Relaxed structures from a DFT study of the etch step *MoF4 + *F → MoF5(g) (the Mo is an adatom, and takes F from the terrace) on Mo(110) with 8.0 F per nm² on its terrace

They can include metastable forms and reference structures, such as a clean host or a free molecule. Learned potentials proposed many of the starting structures, and made any amorphous part.

A slab (F13Mo65), relaxed in r2SCAN+rVV10 with the first 32 atoms held:
78
Lattice="10.8912 0 0 -3.6304 10.2683 0 0 0 22.5" pbc="T T F"
Mo 0.908 1.284 6
Mo 3.63 1.284 6
Mo 6.353 1.284 6
Mo 9.076 1.284 6
Mo 0 3.851 6
Mo 2.723 3.851 6
Mo 5.446 3.851 6
Mo 8.168 3.851 6
Mo -0.908 6.418 6
Mo 1.815 6.418 6
Mo 4.538 6.418 6
Mo 7.261 6.418 6
Mo -1.815 8.985 6
Mo 0.908 8.985 6
Mo 3.63 8.985 6
Mo 6.353 8.985 6
Mo 0 0 8.223
Mo 2.723 0 8.223
Mo 5.446 0 8.223
Mo 8.168 0 8.223
Mo -0.908 2.567 8.223
Mo 1.815 2.567 8.223
Mo 4.538 2.567 8.223
Mo 7.261 2.567 8.223
Mo -1.815 5.134 8.223
Mo 0.908 5.134 8.223
Mo 3.63 5.134 8.223
Mo 6.353 5.134 8.223
Mo -2.723 7.701 8.223
Mo 0 7.701 8.223
Mo 2.723 7.701 8.223
Mo 5.446 7.701 8.223
Mo -0.007 3.825 10.396
Mo 2.707 3.855 10.434
Mo 5.454 3.85 10.439
Mo 8.149 3.853 10.44
Mo 1.828 6.409 10.423
Mo -1.784 8.961 10.445
Mo 3.646 8.999 10.403
Mo 0.918 1.273 10.479
Mo 3.647 1.274 10.486
Mo 6.353 1.287 10.473
Mo 9.071 1.285 10.503
Mo -0.885 6.396 10.484
Mo 4.547 6.419 10.451
Mo 7.272 6.423 10.482
Mo 0.94 8.964 10.486
Mo 6.365 8.982 10.487
Mo 1.831 2.539 12.575
Mo 4.449 2.554 12.578
Mo 9.911 2.646 12.617
Mo 0.946 5.041 12.648
Mo -1.694 5.07 12.566
Mo 3.678 5.095 12.62
Mo -2.658 7.706 12.627
Mo 5.464 7.716 12.582
Mo -0.916 10.2 12.639
Mo 1.947 10.152 12.626
Mo 4.498 10.215 12.609
Mo 7.3 2.697 12.689
Mo 6.334 5.113 12.657
Mo 0.111 7.658 12.706
Mo 2.829 7.692 12.663
Mo -3.414 10.148 12.667
F 5.747 1.643 13.979
F 8.506 1.613 14.038
F 0.291 1.722 14.023
F 6.698 6.815 14.035
F 3.039 1.682 14.07
F -1.549 6.688 14.08
F 5.806 9.402 14.051
F 0.385 9.471 14.108
F 6.903 4.007 14.315
Mo 1.972 6.287 14.67
F 0.889 4.597 14.771
F 3.602 5.126 14.771
F 3.22 7.857 14.792
F 0.61 7.255 15.519

A slab (F13Mo65), relaxed in r2SCAN+rVV10 with the first 32 atoms held:
78
Lattice="10.8912 0 0 -3.6304 10.2683 0 0 0 22.5" pbc="T T F"
Mo 0.908 1.284 6
Mo 3.63 1.284 6
Mo 6.353 1.284 6
Mo 9.076 1.284 6
Mo 0 3.851 6
Mo 2.723 3.851 6
Mo 5.446 3.851 6
Mo 8.168 3.851 6
Mo -0.908 6.418 6
Mo 1.815 6.418 6
Mo 4.538 6.418 6
Mo 7.261 6.418 6
Mo -1.815 8.985 6
Mo 0.908 8.985 6
Mo 3.63 8.985 6
Mo 6.353 8.985 6
Mo 0 0 8.223
Mo 2.723 0 8.223
Mo 5.446 0 8.223
Mo 8.168 0 8.223
Mo -0.908 2.567 8.223
Mo 1.815 2.567 8.223
Mo 4.538 2.567 8.223
Mo 7.261 2.567 8.223
Mo -1.815 5.134 8.223
Mo 0.908 5.134 8.223
Mo 3.63 5.134 8.223
Mo 6.353 5.134 8.223
Mo -2.723 7.701 8.223
Mo 0 7.701 8.223
Mo 2.723 7.701 8.223
Mo 5.446 7.701 8.223
Mo 0.916 1.264 10.393
Mo 3.647 1.297 10.439
Mo 6.351 1.294 10.416
Mo 2.715 3.834 10.422
Mo 5.453 3.854 10.434
Mo 4.548 6.45 10.374
Mo 3.634 8.986 10.436
Mo 9.076 1.264 10.457
Mo 0.025 3.837 10.484
Mo 8.182 3.841 10.504
Mo -0.892 6.416 10.465
Mo 1.822 6.433 10.456
Mo 7.263 6.408 10.471
Mo -1.78 8.956 10.534
Mo 0.921 8.987 10.503
Mo 6.38 8.968 10.503
Mo 3.657 5.107 12.525
Mo 0.033 0.033 12.604
Mo 8.068 0.033 12.604
Mo 2.689 0.085 12.612
Mo -0.771 2.377 12.627
Mo 1.849 2.472 12.594
Mo 4.634 2.548 12.64
Mo 7.206 2.556 12.634
Mo -1.79 5.116 12.595
Mo 6.327 5.205 12.581
Mo 2.807 7.605 12.639
Mo 5.388 7.683 12.625
Mo 1.872 10.267 12.591
Mo 0.877 5.198 12.706
Mo -2.557 7.55 12.754
Mo 0.104 7.548 12.84
F -0.68 4.047 14.023
F 7.565 4.26 14.002
F 5.785 9.413 13.981
F 8.507 1.73 14.083
F 6.651 6.886 14.113
F -2.372 9.541 14.089
F 0.409 9.751 14.065
F 1.66 7.661 14.332
F -1.236 7.307 14.403
F 1.839 2.582 14.681
Mo 3.111 4.144 14.688
F 4.479 2.677 14.803
F 1.427 5.134 14.885
F 4.154 5.297 15.707

A slab (F13Mo65), relaxed in r2SCAN+rVV10 with the first 32 atoms held:
78
Lattice="10.8912 0 0 -3.6304 10.2683 0 0 0 22.5" pbc="T T F"
Mo 0.908 1.284 6
Mo 3.63 1.284 6
Mo 6.353 1.284 6
Mo 9.076 1.284 6
Mo 0 3.851 6
Mo 2.723 3.851 6
Mo 5.446 3.851 6
Mo 8.168 3.851 6
Mo -0.908 6.418 6
Mo 1.815 6.418 6
Mo 4.538 6.418 6
Mo 7.261 6.418 6
Mo -1.815 8.985 6
Mo 0.908 8.985 6
Mo 3.63 8.985 6
Mo 6.353 8.985 6
Mo 0 0 8.223
Mo 2.723 0 8.223
Mo 5.446 0 8.223
Mo 8.168 0 8.223
Mo -0.908 2.567 8.223
Mo 1.815 2.567 8.223
Mo 4.538 2.567 8.223
Mo 7.261 2.567 8.223
Mo -1.815 5.134 8.223
Mo 0.908 5.134 8.223
Mo 3.63 5.134 8.223
Mo 6.353 5.134 8.223
Mo -2.723 7.701 8.223
Mo 0 7.701 8.223
Mo 2.723 7.701 8.223
Mo 5.446 7.701 8.223
Mo 0.89 1.253 10.386
Mo 3.628 1.282 10.441
Mo 6.347 1.281 10.438
Mo 2.731 3.843 10.404
Mo 5.436 3.863 10.426
Mo 4.57 6.442 10.376
Mo 3.621 9.003 10.44
Mo 9.064 1.279 10.467
Mo 0.022 3.825 10.484
Mo 8.182 3.837 10.505
Mo -0.877 6.398 10.455
Mo 1.833 6.413 10.479
Mo 7.294 6.405 10.493
Mo -1.791 8.959 10.507
Mo 0.909 8.976 10.509
Mo 6.355 8.985 10.5
Mo 0.015 0.037 12.608
Mo 2.69 0.01 12.583
Mo 1.818 2.45 12.601
Mo -0.78 2.46 12.644
Mo 4.57 2.55 12.641
Mo 7.209 2.652 12.595
Mo 0.939 5.118 12.621
Mo 6.361 5.146 12.58
Mo 3.748 5.182 12.582
Mo 2.839 7.627 12.582
Mo 5.374 7.755 12.611
Mo 5.444 0.076 12.662
Mo -1.72 5.125 12.691
Mo -2.491 7.517 12.687
Mo 0.1 7.629 12.731
Mo 4.437 10.196 12.687
F 8.465 1.682 13.982
F 6.655 6.852 14.025
F -2.386 9.368 14.05
F 5.851 9.399 14.039
F 0.31 9.525 14.048
F 7.477 4.245 14.08
F -0.949 3.859 14.202
F 1.626 7.501 14.244
F 3.054 10.101 14.292
Mo 2.814 3.821 14.542
F 3.991 5.427 14.729
F 1.644 2.215 14.758
F 4.427 2.661 14.81
F 1.245 4.983 14.814

A slab (F13Mo65, net moment 0.7 μB), relaxed in r2SCAN+rVV10 with the first 32 atoms held:
78
Lattice="10.8912 0 0 -3.6304 10.2683 0 0 0 22.5" pbc="T T F"
Mo 0.908 1.284 6
Mo 3.63 1.284 6
Mo 6.353 1.284 6
Mo 9.076 1.284 6
Mo 0 3.851 6
Mo 2.723 3.851 6
Mo 5.446 3.851 6
Mo 8.168 3.851 6
Mo -0.908 6.418 6
Mo 1.815 6.418 6
Mo 4.538 6.418 6
Mo 7.261 6.418 6
Mo -1.815 8.985 6
Mo 0.908 8.985 6
Mo 3.63 8.985 6
Mo 6.353 8.985 6
Mo 0 0 8.223
Mo 2.723 0 8.223
Mo 5.446 0 8.223
Mo 8.168 0 8.223
Mo -0.908 2.567 8.223
Mo 1.815 2.567 8.223
Mo 4.538 2.567 8.223
Mo 7.261 2.567 8.223
Mo -1.815 5.134 8.223
Mo 0.908 5.134 8.223
Mo 3.63 5.134 8.223
Mo 6.353 5.134 8.223
Mo -2.723 7.701 8.223
Mo 0 7.701 8.223
Mo 2.723 7.701 8.223
Mo 5.446 7.701 8.223
Mo 0.889 1.254 10.387
Mo 3.628 1.282 10.44
Mo 6.348 1.281 10.435
Mo 2.731 3.843 10.403
Mo 5.437 3.863 10.424
Mo 4.569 6.441 10.376
Mo 3.62 9.003 10.441
Mo 9.064 1.28 10.467
Mo 0.021 3.825 10.484
Mo 8.182 3.836 10.507
Mo -0.878 6.399 10.455
Mo 1.833 6.413 10.477
Mo 7.294 6.405 10.493
Mo -1.791 8.959 10.507
Mo 0.909 8.976 10.511
Mo 6.354 8.985 10.501
Mo 0.014 0.036 12.605
Mo 2.686 0.016 12.581
Mo -0.775 2.46 12.644
Mo 1.822 2.457 12.604
Mo 4.582 2.544 12.641
Mo 7.204 2.644 12.597
Mo 0.935 5.125 12.624
Mo 6.352 5.147 12.578
Mo 3.743 5.177 12.586
Mo 2.839 7.622 12.578
Mo 5.378 7.754 12.609
Mo 5.445 0.084 12.666
Mo -1.717 5.13 12.693
Mo -2.492 7.516 12.686
Mo 0.099 7.626 12.734
Mo 4.437 10.196 12.686
F 8.465 1.682 13.981
F 6.655 6.851 14.025
F -2.387 9.372 14.049
F 5.849 9.398 14.039
F 0.311 9.528 14.041
F 7.478 4.243 14.068
F -0.96 3.853 14.202
F 1.63 7.519 14.243
F 3.055 10.1 14.293
Mo 2.815 3.817 14.548
F 1.626 2.2 14.741
F 3.997 5.442 14.712
F 4.446 2.646 14.794
F 1.228 5.002 14.783

A slab (F8Mo64), relaxed in r2SCAN+rVV10 with the first 32 atoms held:
72
Lattice="10.8912 0 0 -3.6304 10.2683 0 0 0 22.5" pbc="T T F"
Mo 0.908 1.284 6
Mo 3.63 1.284 6
Mo 6.353 1.284 6
Mo 9.076 1.284 6
Mo 0 3.851 6
Mo 2.723 3.851 6
Mo 5.446 3.851 6
Mo 8.168 3.851 6
Mo -0.908 6.418 6
Mo 1.815 6.418 6
Mo 4.538 6.418 6
Mo 7.261 6.418 6
Mo -1.815 8.985 6
Mo 0.908 8.985 6
Mo 3.63 8.985 6
Mo 6.353 8.985 6
Mo 0 0 8.223
Mo 2.723 0 8.223
Mo 5.446 0 8.223
Mo 8.168 0 8.223
Mo -0.908 2.567 8.223
Mo 1.815 2.567 8.223
Mo 4.538 2.567 8.223
Mo 7.261 2.567 8.223
Mo -1.815 5.134 8.223
Mo 0.908 5.134 8.223
Mo 3.63 5.134 8.223
Mo 6.353 5.134 8.223
Mo -2.723 7.701 8.223
Mo 0 7.701 8.223
Mo 2.723 7.701 8.223
Mo 5.446 7.701 8.223
Mo 0.921 1.284 10.423
Mo 3.633 1.284 10.432
Mo 6.371 1.276 10.438
Mo 0.006 3.83 10.439
Mo 2.719 3.849 10.443
Mo 5.451 3.835 10.428
Mo -0.882 6.395 10.428
Mo 4.545 6.402 10.414
Mo 9.073 1.282 10.455
Mo 8.166 3.841 10.484
Mo 1.818 6.417 10.475
Mo 7.266 6.407 10.491
Mo -1.8 8.981 10.486
Mo 0.921 8.985 10.506
Mo 3.632 8.979 10.475
Mo 6.358 8.979 10.488
Mo 3.712 5.082 12.545
Mo 0.011 0.006 12.621
Mo 2.728 0.04 12.625
Mo 8.22 0.04 12.643
Mo 5.41 0.076 12.63
Mo -0.78 2.469 12.602
Mo 4.582 2.538 12.566
Mo 1.83 2.566 12.556
Mo 7.226 2.584 12.635
Mo -1.683 5.078 12.601
Mo 0.915 5.124 12.637
Mo 6.317 5.125 12.638
Mo 2.898 7.553 12.647
Mo 5.413 7.684 12.637
Mo -2.51 7.577 12.654
Mo -0.025 7.631 12.661
F 7.691 4.316 14.042
F 6.744 6.832 14.048
F 0.337 9.34 14.043
F 3.034 9.428 14.047
F 8.443 1.725 14.122
F 1.262 6.799 14.122
F -2.392 9.359 14.072
F 5.801 9.352 14.068

A slab (F13Mo65, net moment 1 μB), relaxed in r2SCAN+rVV10 with the first 32 atoms held:
78
Lattice="10.8912 0 0 -3.6304 10.2683 0 0 0 22.5" pbc="T T F"
Mo 0.908 1.284 6
Mo 3.63 1.284 6
Mo 6.353 1.284 6
Mo 9.076 1.284 6
Mo 0 3.851 6
Mo 2.723 3.851 6
Mo 5.446 3.851 6
Mo 8.168 3.851 6
Mo -0.908 6.418 6
Mo 1.815 6.418 6
Mo 4.538 6.418 6
Mo 7.261 6.418 6
Mo -1.815 8.985 6
Mo 0.908 8.985 6
Mo 3.63 8.985 6
Mo 6.353 8.985 6
Mo 0 0 8.223
Mo 2.723 0 8.223
Mo 5.446 0 8.223
Mo 8.168 0 8.223
Mo -0.908 2.567 8.223
Mo 1.815 2.567 8.223
Mo 4.538 2.567 8.223
Mo 7.261 2.567 8.223
Mo -1.815 5.134 8.223
Mo 0.908 5.134 8.223
Mo 3.63 5.134 8.223
Mo 6.353 5.134 8.223
Mo -2.723 7.701 8.223
Mo 0 7.701 8.223
Mo 2.723 7.701 8.223
Mo 5.446 7.701 8.223
Mo 3.633 1.245 10.416
Mo 9.065 1.292 10.429
Mo 5.45 3.846 10.397
Mo 8.171 3.872 10.432
Mo 1.837 6.385 10.441
Mo 7.274 6.446 10.4
Mo 6.344 8.989 10.418
Mo 0.899 1.264 10.469
Mo 6.353 1.292 10.45
Mo 0.011 3.829 10.504
Mo 2.744 3.821 10.486
Mo -0.889 6.41 10.484
Mo 4.555 6.412 10.462
Mo -1.809 8.976 10.513
Mo 0.926 8.959 10.496
Mo 3.634 8.99 10.488
Mo 2.786 0.011 12.609
Mo 5.446 0.044 12.649
Mo 8.231 0.012 12.581
Mo 10.81 0.041 12.625
Mo 1.926 2.414 12.637
Mo 4.56 2.482 12.623
Mo 7.283 2.63 12.613
Mo 9.941 2.609 12.626
Mo -1.802 5.163 12.579
Mo 6.423 5.198 12.578
Mo 2.766 7.619 12.613
Mo 5.509 7.69 12.612
Mo 8.07 7.759 12.614
Mo 0.95 5.14 12.659
Mo 3.719 5.104 12.671
Mo 0.222 7.54 12.679
F -1.535 6.864 14.023
F -2.364 9.428 14.003
F 0.286 1.672 14.068
F 1.91 3.956 14.093
F -0.637 4.24 14.054
F 0.34 9.325 14.083
F 4.146 7.807 14.198
F 3.217 10.214 14.18
F 4.346 2.206 14.715
F 7.222 2.661 14.713
Mo 5.552 3.851 14.667
F 6.773 5.481 14.658
F 4.004 5.166 14.758
F 5.58 3.845 16.554

A slab (F13Mo65, net moment 1.1 μB), relaxed in r2SCAN+rVV10 with the first 32 atoms held:
78
Lattice="10.8912 0 0 -3.6304 10.2683 0 0 0 22.5" pbc="T T F"
Mo 0.908 1.284 6
Mo 3.63 1.284 6
Mo 6.353 1.284 6
Mo 9.076 1.284 6
Mo 0 3.851 6
Mo 2.723 3.851 6
Mo 5.446 3.851 6
Mo 8.168 3.851 6
Mo -0.908 6.418 6
Mo 1.815 6.418 6
Mo 4.538 6.418 6
Mo 7.261 6.418 6
Mo -1.815 8.985 6
Mo 0.908 8.985 6
Mo 3.63 8.985 6
Mo 6.353 8.985 6
Mo 0 0 8.223
Mo 2.723 0 8.223
Mo 5.446 0 8.223
Mo 8.168 0 8.223
Mo -0.908 2.567 8.223
Mo 1.815 2.567 8.223
Mo 4.538 2.567 8.223
Mo 7.261 2.567 8.223
Mo -1.815 5.134 8.223
Mo 0.908 5.134 8.223
Mo 3.63 5.134 8.223
Mo 6.353 5.134 8.223
Mo -2.723 7.701 8.223
Mo 0 7.701 8.223
Mo 2.723 7.701 8.223
Mo 5.446 7.701 8.223
Mo 0.902 1.289 10.445
Mo 3.623 1.258 10.402
Mo 6.342 1.281 10.435
Mo 9.072 1.286 10.435
Mo 5.442 3.856 10.441
Mo 8.157 3.856 10.434
Mo 7.281 6.424 10.411
Mo 6.357 8.994 10.436
Mo -0.004 3.839 10.471
Mo 2.75 3.822 10.455
Mo -0.888 6.401 10.49
Mo 1.859 6.383 10.451
Mo 4.569 6.402 10.504
Mo -1.809 8.979 10.497
Mo 0.927 8.969 10.488
Mo 3.65 8.979 10.502
Mo 8.139 0.051 12.624
Mo 1.879 2.461 12.57
Mo 4.513 2.458 12.591
Mo 7.29 2.547 12.642
Mo 9.967 2.604 12.597
Mo 1.019 5.05 12.61
Mo -1.8 5.148 12.6
Mo 6.452 5.147 12.625
Mo 2.718 7.611 12.635
Mo 5.65 7.702 12.621
Mo 8.155 7.699 12.606
Mo -0.892 10.245 12.584
Mo 1.82 10.259 12.591
Mo 0.197 7.555 12.67
Mo 7.237 10.265 12.656
Mo 3.541 5.043 12.828
F 4.161 6.948 14.015
F 0.329 9.347 14.043
F -2.348 9.376 14.04
F 3.061 9.364 14.023
F 0.315 1.698 14.057
F -0.526 4.286 14.052
F -1.472 6.828 14.051
F 5.753 9.541 14.128
F 4.496 1.934 14.673
F 7.265 2.594 14.748
Mo 5.538 3.685 14.692
F 6.52 5.469 14.728
F 3.728 4.627 14.86
F 5.567 3.631 16.582

A slab (F13Mo65, net moment 1 μB), relaxed in r2SCAN+rVV10 with the first 32 atoms held:
78
Lattice="10.8912 0 0 -3.6304 10.2683 0 0 0 22.5" pbc="T T F"
Mo 0.908 1.284 6
Mo 3.63 1.284 6
Mo 6.353 1.284 6
Mo 9.076 1.284 6
Mo 0 3.851 6
Mo 2.723 3.851 6
Mo 5.446 3.851 6
Mo 8.168 3.851 6
Mo -0.908 6.418 6
Mo 1.815 6.418 6
Mo 4.538 6.418 6
Mo 7.261 6.418 6
Mo -1.815 8.985 6
Mo 0.908 8.985 6
Mo 3.63 8.985 6
Mo 6.353 8.985 6
Mo 0 0 8.223
Mo 2.723 0 8.223
Mo 5.446 0 8.223
Mo 8.168 0 8.223
Mo -0.908 2.567 8.223
Mo 1.815 2.567 8.223
Mo 4.538 2.567 8.223
Mo 7.261 2.567 8.223
Mo -1.815 5.134 8.223
Mo 0.908 5.134 8.223
Mo 3.63 5.134 8.223
Mo 6.353 5.134 8.223
Mo -2.723 7.701 8.223
Mo 0 7.701 8.223
Mo 2.723 7.701 8.223
Mo 5.446 7.701 8.223
Mo 3.583 1.255 10.449
Mo 6.331 1.289 10.427
Mo 2.725 3.847 10.447
Mo 5.446 3.853 10.387
Mo -0.866 6.398 10.436
Mo 1.83 6.414 10.448
Mo 4.562 6.418 10.444
Mo 7.281 6.452 10.428
Mo 0.883 1.3 10.47
Mo 9.043 1.292 10.477
Mo 0 3.848 10.49
Mo 8.163 3.867 10.462
Mo -1.829 8.988 10.464
Mo 0.914 8.962 10.473
Mo 3.632 8.982 10.471
Mo 6.327 9.005 10.502
Mo -0.961 10.263 12.544
Mo -0.011 0.066 12.642
Mo 4.468 2.541 12.61
Mo 9.897 2.541 12.602
Mo 3.749 5.099 12.643
Mo 1.02 5.175 12.643
Mo 6.393 5.194 12.617
Mo 9.044 5.172 12.602
Mo -2.6 7.631 12.554
Mo 2.821 7.597 12.612
Mo 5.426 7.72 12.619
Mo 1.837 10.251 12.571
Mo 7.993 0.096 12.661
Mo 1.811 2.638 12.674
Mo 7.113 2.579 12.659
Mo -0.061 7.738 12.667
F 7.009 8.5 13.987
F 0.388 9.478 14.03
F 9.558 0.816 14.103
F 1.564 0.933 14.097
F 1.237 6.886 14.093
F 4.229 8.618 14.114
F -1.369 3.906 14.175
F 1.274 3.86 14.26
F 4.224 2.199 14.684
Mo 5.426 3.852 14.691
F 3.769 5.081 14.741
F 6.594 5.522 14.702
F 7.09 2.631 14.751
F 5.429 3.843 16.578
